Relaxed crystal structures

LiCaBiN2 (Pmmm), relaxed in r2SCAN:
{"group": "Pmmm", "cell": {"a": 5.163, "b": 5.042, "c": 3.905}, "sites": [["Bi", "1h", 0.5, 0.5, 0.5], ["Li", "1b", 0.5, 0, 0], ["Ca", "1e", 0, 0.5, 0], ["N", "2i", 0.1122, 0, 0]]}

NaCaBiN2 (Pmmm), relaxed in r2SCAN:
{"group": "Pmmm", "cell": {"a": 5.909, "b": 5.262, "c": 3.828}, "sites": [["Bi", "1h", 0.5, 0.5, 0.5], ["Ca", "1b", 0.5, 0, 0], ["Na", "1e", 0, 0.5, 0], ["N", "2i", 0.097, 0, 0]]}

NaCa3Bi2N4 (Pmmm), relaxed in r2SCAN:
{"group": "Pmmm", "cell": {"a": 5.851, "b": 5.095, "c": 8.014}, "sites": [["Bi", "2t", 0.5, 0.5, 0.2512], ["Ca", "1b", 0.5, 0, 0], ["Ca", "1d", 0.5, 0, 0.5], ["Na", "1e", 0, 0.5, 0], ["Ca", "1g", 0, 0.5, 0.5], ["N", "2i", 0.0983, 0, 0], ["N", "2j", 0.1012, 0, 0.5]]}
